Relaxed structures from a DFT study of Cl on O's site in amorphous In-Ga-Zn oxide (In:Ga:Zn = 1:4:1)

They can include metastable forms and reference structures, such as a clean host or a free molecule. Learned potentials proposed many of the starting structures, and made any amorphous part.

A periodic cell (ClGa48In12O101Zn12, charge -1), relaxed in HSE06:
174
Lattice="12.8 0 0 0 12.8 0 0 0 12.8" pbc="T T T"
O 7.66 4.559 0.155
O 5.51 0.11 0.342
Zn 11.977 5.623 0.298
O 2.751 5.855 0.333
O 8.462 9.911 0.29
O 11.125 10.686 0.272
O 0.012 3.816 0.506
Ga 1.794 10.654 0.544
O 11.93 1.151 0.561
Ga 5.327 1.989 0.552
O 9.695 2.906 0.567
O 5.26 4.036 0.645
In 7.009 11.445 0.58
Zn 1.723 7.572 0.778
Ga 2.769 0.863 1.199
Zn 8.65 1.398 1.196
O 10.336 5.511 1.241
Ga 4.326 8.842 1.248
O 7.854 6.893 1.349
O 10.764 8.289 1.254
Zn 1.487 4.648 1.381
Ga 9.836 9.915 1.533
O 2.561 9.15 1.63
O 2.852 11.91 1.65
O 5.752 9.988 1.731
O 6.819 2.155 1.76
In 4.248 5.437 1.836
O 0.393 6.447 1.768
Ga 6.928 4.077 1.863
Ga 9.552 7.079 2.016
O 4.158 1.725 2.092
Ga 10.027 3.918 2.054
O 4.933 7.326 2.107
Ga 12.503 1.756 2.193
O 1.517 1.861 2.159
O 0.504 11.116 2.314
Zn 6.761 8.068 2.387
O 7.182 12.115 2.605
O 10.142 11.238 2.823
O 2.665 4.435 2.931
O 8.746 8.813 2.853
O 9.285 1.111 3.007
O 8.461 4.139 2.998
O 11.425 3.102 3.081
O 5.686 4.624 3.201
Ga 2.06 11.514 3.228
Ga 12.35 6.965 3.329
In 5.821 1.018 3.359
Ga 11.879 11.452 3.392
Ga 6.119 10.685 3.536
O 12.061 0.574 3.574
O 10.503 6.629 3.651
Ga 8.726 12.225 3.696
In 2.689 2.398 3.923
O 0.049 8.63 3.872
O 6.224 8.886 4.132
O 5.011 12.041 4.133
Ga 10.573 1.388 4.273
O 2.793 10.243 4.322
O 3.053 7.38 4.411
O 2.172 0.112 4.503
Zn 12.422 4.062 4.488
Zn 2.269 5.605 4.52
Ga 1.813 8.711 4.484
Zn 8.083 3.174 4.579
O 0.323 5.84 4.621
Ga 8.62 9.275 4.62
O 4.625 2.339 4.78
O 7.721 10.924 4.762
O 7.277 1.426 4.92
Ga 5.169 4.382 4.958
O 1.07 2.957 5.11
O 10.352 9.671 5.127
O 12.535 11.139 5.088
In 4.869 7.924 5.345
O 9.725 12.722 5.313
Ga 9.903 6.687 5.403
O 9.882 2.554 5.522
O 5.867 6.117 5.65
O 3.499 4.659 5.746
O 8.407 7.733 5.714
Ga 12.076 9.239 5.721
In 3.735 11.553 5.732
Ga 0.835 12.467 5.769
O 6.62 3.704 5.972
O 9.089 5.126 6.039
O 1.035 8.756 6.185
O 11.375 7.318 6.284
O 5.318 10.242 6.33
Ga 8.633 1.058 6.399
O 11.922 4.318 6.529
In 5.724 1.72 6.608
Ga 7.274 5.357 6.556
Zn 10.128 10.962 6.596
O 0.056 0.947 6.742
Ga 0.418 2.756 6.9
Ga 12.607 6.092 6.892
Ga 6.895 11.157 6.857
O 1.934 11.509 6.938
Ga 10.033 3.737 7.026
O 7.168 0.151 7.113
O 4.279 0.258 7.091
O 3.739 8.389 7.119
O 1.626 6.311 7.233
O 8.385 10.099 7.211
Ga 2.927 4.962 7.482
Ga 8.042 8.34 7.494
O 11.64 9.942 7.513
Ga 2 8.144 7.602
O 8.63 2.503 7.696
O 1.781 3.534 7.939
O 6.334 7.952 7.936
Ga 5.08 9.335 8.084
Cl 9.954 12.637 8.194
O 11.935 2.474 8.435
O 7.404 5.446 8.37
Ga 1.067 11.081 8.543
O 10.245 4.696 8.639
O 9.261 7.5 8.561
O 6.094 10.879 8.592
O 5.759 2.446 8.672
O 12.335 6.847 8.722
O 4.015 5.556 8.774
In 11.072 8.482 8.793
Ga 3.666 12.768 8.77
In 12.248 0.419 8.977
Zn 5.745 6.296 8.972
O 1.431 9.269 8.989
Ga 7.549 2.329 9.243
Ga 8.934 5.817 9.341
O 2.935 1.568 9.38
Ga 11.596 3.859 9.562
O 2.482 11.689 9.643
Ga 1.752 3.091 9.812
O 4.49 8.946 9.785
Ga 6.674 11.895 9.986
O 7.761 0.677 10.057
Ga 4.497 2.264 10.126
O 0.44 4.542 10.093
O 4.957 0.082 10.167
Ga 0.485 6.391 10.243
O 8.424 11.087 10.406
O 2.169 7.05 10.473
O 7.906 3.55 10.566
O 3.259 3.683 10.713
O 10.455 9.034 10.722
O 0.595 1.893 10.79
In 2.644 9.15 10.793
O 10.974 0.128 10.972
Zn 1.75 0.223 11.026
O 5.71 5.732 10.992
Ga 9.155 12.688 11.044
In 3.604 5.701 11.082
O 9.165 5.817 11.145
O 7.354 8.282 11.114
O 10.875 3.379 11.161
Ga 5.666 9.037 11.213
Ga 8.746 9.527 11.286
O 5.647 2.436 11.545
O 5.981 10.868 11.524
Ga 6.349 4.147 11.693
O 12.259 6.835 11.679
Ga 9.211 4.023 11.893
Ga 4.391 12.161 11.873
Ga 12.219 2.532 12.123
O 3.244 10.732 12.075
O 3.164 0.891 12.225
Zn 7.746 6.669 12.253
O 4.409 8.264 12.284
In 11.805 8.806 12.304
O 1.063 9.092 12.342
O 0.782 11.903 12.288
Ga 11.818 12.253 12.501
O 8.571 12.767 12.775

A periodic cell (Ga48In12O102Zn12), relaxed in r2SCAN:
174
Lattice="12.8 0 0 0 12.8 0 0 0 12.8" pbc="T T T"
O 8.549 0.03 0.041
O 7.623 4.6 0.178
Zn 11.945 5.691 0.329
O 2.725 5.841 0.312
O 5.456 0.092 0.409
O 0.018 3.922 0.382
O 8.492 9.932 0.4
Ga 1.856 10.664 0.405
O 11.097 10.728 0.37
Ga 5.295 2.004 0.474
O 5.177 4.009 0.547
O 9.713 2.954 0.597
In 7.011 11.454 0.627
O 11.847 1.192 0.685
Zn 1.756 7.573 0.807
Ga 2.691 0.859 1.128
Zn 8.68 1.433 1.288
O 10.338 5.578 1.317
Ga 4.352 8.843 1.338
Zn 1.448 4.638 1.392
O 10.829 8.365 1.401
O 7.9 6.936 1.455
O 2.569 9.213 1.598
O 2.819 11.881 1.579
O 6.801 2.158 1.695
Ga 9.849 10.02 1.688
In 4.233 5.407 1.8
O 0.408 6.498 1.804
O 5.782 9.967 1.761
Ga 6.957 4.058 1.888
O 4.075 1.756 2.011
O 1.472 1.858 2.144
Ga 10.037 3.963 2.108
Ga 9.594 7.154 2.123
O 4.934 7.298 2.126
Ga 12.473 1.728 2.333
Zn 6.777 8.049 2.482
O 0.384 11.207 2.492
O 7.206 12.072 2.658
O 2.622 4.447 2.934
O 11.508 3.204 3.026
O 8.818 8.881 2.981
O 10.079 11.325 3.033
O 9.307 1.235 3.134
O 8.458 4.085 3.052
O 5.678 4.615 3.148
In 5.687 0.972 3.212
Ga 2.048 11.483 3.183
Ga 12.39 7.012 3.374
Ga 6.153 10.659 3.559
Ga 11.796 11.487 3.621
O 10.557 6.676 3.746
O 12.108 0.646 3.846
In 2.678 2.424 3.891
O 0.099 8.656 4.032
O 4.944 11.973 4.019
Ga 8.455 12.536 4.02
O 6.199 8.878 4.162
O 2.223 0.139 4.434
O 2.762 10.272 4.366
Ga 10.564 1.42 4.466
Zn 8.162 2.878 4.543
Zn 12.355 4.125 4.517
Zn 2.296 5.591 4.548
O 3.087 7.366 4.482
Ga 1.882 8.708 4.622
O 7.164 1.166 4.721
O 4.641 2.361 4.69
O 0.35 5.891 4.692
Ga 8.818 9.459 4.711
Ga 5.228 4.267 4.916
O 7.71 10.966 4.935
O 0.991 2.943 5.098
O 12.552 11.247 5.336
O 10.065 2.85 5.448
In 4.973 7.811 5.401
O 10.486 9.862 5.377
O 9.707 0.087 5.53
Ga 9.926 6.748 5.484
O 5.935 5.981 5.645
O 3.541 4.604 5.733
O 8.502 7.884 5.73
In 3.841 11.527 5.706
Ga 0.901 12.598 5.668
Ga 12.154 9.203 5.806
O 6.742 3.56 5.915
O 9.136 5.232 6.18
O 11.415 7.421 6.383
O 1.138 8.854 6.367
O 5.397 10.312 6.395
In 5.853 1.613 6.53
O 12.021 4.419 6.602
Ga 7.307 5.226 6.599
O 4.1 0.465 6.884
Ga 0.497 2.894 6.922
Ga 12.688 6.159 6.895
Ga 7.039 11.13 6.916
Zn 10.334 11.072 6.937
O 0.881 1.028 7.037
Ga 10.111 3.797 7.053
O 3.849 8.378 7.112
O 2.038 11.56 7.063
O 7.304 0.136 7.215
Ga 9.056 0.758 7.197
O 1.724 6.257 7.209
O 8.577 10.142 7.378
Ga 3.035 4.896 7.487
Ga 8.123 8.377 7.526
Ga 2.173 8.003 7.676
O 8.809 2.487 7.844
O 6.396 7.928 7.832
O 11.922 9.957 7.787
Ga 2.535 0.468 7.853
O 1.903 3.479 7.995
Ga 5.168 9.342 8.107
O 10.37 12.632 8.099
O 11.88 2.508 8.298
Ga 0.846 10.628 8.25
O 7.375 5.37 8.423
O 5.774 2.366 8.613
O 9.266 7.47 8.631
O 10.286 4.765 8.674
O 12.473 6.896 8.74
O 6.27 10.768 8.661
O 4.061 5.566 8.781
In 11.078 8.393 8.944
Zn 5.771 6.369 9.008
O 1.726 9.213 9.021
In 11.913 0.61 9.256
Ga 7.523 2.378 9.286
O 2.741 1.292 9.443
Ga 8.895 5.768 9.404
O 0.698 12.076 9.375
Ga 11.59 3.854 9.567
O 4.624 8.775 9.788
Ga 1.724 2.999 9.874
O 7.861 0.685 9.973
Ga 4.539 1.908 10.05
Ga 6.663 11.921 10.004
O 0.445 4.5 10.08
O 5.012 0.06 10.211
Ga 0.504 6.345 10.302
O 2.216 6.927 10.478
O 8.424 11.108 10.498
O 3.311 3.473 10.636
O 7.903 3.621 10.571
O 0.429 1.865 10.775
O 10.477 9.079 10.814
In 2.776 8.952 10.869
Zn 1.689 0.105 10.976
In 3.611 5.5 11.048
O 5.7 5.757 11.001
O 10.938 0.142 11.088
O 10.801 3.277 11.107
Ga 9.116 12.711 11.117
O 9.217 5.825 11.206
O 7.42 8.258 11.212
Ga 5.742 9.017 11.25
Ga 8.768 9.558 11.396
O 5.692 2.395 11.469
O 5.971 10.848 11.58
Ga 6.313 4.145 11.682
O 12.239 6.87 11.682
O 3.049 10.91 11.686
Ga 4.412 12.176 11.841
Ga 9.2 4.03 11.923
O 3.118 0.883 12.159
Ga 12.126 2.548 12.197
O 4.379 8.406 12.33
O 1.091 9.079 12.327
Zn 7.817 6.659 12.362
In 11.816 8.844 12.414
O 0.759 11.997 12.441
Ga 11.796 12.295 12.663
